Relaxed structures: I4/mmm In(110) on P21/m Ta2Se3(10-1)

3 cells of In(110) on 1 of Ta2Se3(10-1), with [1-11] along [010]; the film is strained by +2.9% and −0.6% in the plane and −1.9% along its normal. The learned potential PET-MAD placed the film on the substrate, for up to three pairs of terminations. DFT then relaxed up to 6 Å on each side of the interface, with the rest of the substrate held and the rest of the film rigid, and the same atoms of each slab alone.

The interface (15 In, 12 Se and 8 Ta atoms), relaxed in r2SCAN+rVV10:
35
Lattice="3.415 0 0 0 9.912 0 0 0 34.56" pbc="T T F"
Se 2.565 6.409 6.752
Se 0.859 9.642 6.883
Se 0.859 3.419 7.178
Ta 2.567 1.585 7.7
Ta 2.563 8.292 8.466
Ta 0.856 5.808 8.577
Ta 0.857 2.616 9.716
Se 2.566 0.7 10.043
Se 0.856 7.702 10.251
Se 2.566 4.604 10.352
Se 0.856 2.51 12.689
Se 2.562 9.266 12.785
Se 0.857 6.334 13.069
Ta 2.564 4.46 13.435
Ta 2.558 1.269 14.441
Ta 0.854 8.656 14.572
Ta 0.85 5.469 15.49
Se 2.559 3.594 15.917
Se 2.563 7.404 16.209
Se 0.853 0.643 16.269
In 0.895 5.341 18.671
In 1.098 2.193 18.916
In 1.254 8.599 18.96
In 2.875 0.472 21.182
In 2.752 3.843 21.203
In 2.879 6.934 21.199
In 1.144 2.129 23.607
In 1.144 5.433 23.607
In 1.144 8.737 23.607
In 2.852 0.472 25.897
In 2.852 3.776 25.897
In 2.852 7.08 25.897
In 1.145 2.128 28.188
In 1.145 5.432 28.188
In 1.145 8.736 28.188

The slab of P21/m Ta2Se3(10-1) alone (12 Se and 8 Ta atoms), relaxed in r2SCAN+rVV10:
20
Lattice="3.415 0 0 0 9.912 0 0 0 23.04" pbc="T T F"
Se 2.565 6.409 6.744
Se 0.859 9.642 6.875
Se 0.859 3.419 7.17
Ta 2.567 1.585 7.692
Ta 2.563 8.292 8.458
Ta 0.856 5.808 8.569
Ta 0.857 2.616 9.708
Se 2.566 0.7 10.035
Se 0.856 7.702 10.243
Se 2.566 4.604 10.344
Se 0.865 2.499 12.721
Se 2.572 9.276 12.844
Se 0.865 6.371 13.008
Ta 2.572 4.481 13.381
Ta 2.572 1.272 14.504
Ta 0.865 8.68 14.642
Ta 0.864 5.519 15.389
Se 2.572 3.661 15.894
Se 2.572 7.36 16.275
Se 0.865 0.651 16.351

The strained slab of I4/mmm In(110) alone (15 In atoms), relaxed in r2SCAN+rVV10:
15
Lattice="3.415 0 0 0 9.912 0 0 0 22.4" pbc="T T F"
In 1.089 2.152 6.399
In 1.089 5.456 6.399
In 1.089 8.759 6.399
In 2.796 0.499 8.822
In 2.796 3.804 8.822
In 2.796 7.107 8.822
In 1.09 2.152 11.209
In 1.09 5.456 11.209
In 1.09 8.76 11.209
In 2.798 0.495 13.499
In 2.798 3.799 13.499
In 2.798 7.103 13.499
In 1.091 2.151 15.79
In 1.091 5.455 15.79
In 1.091 8.759 15.79
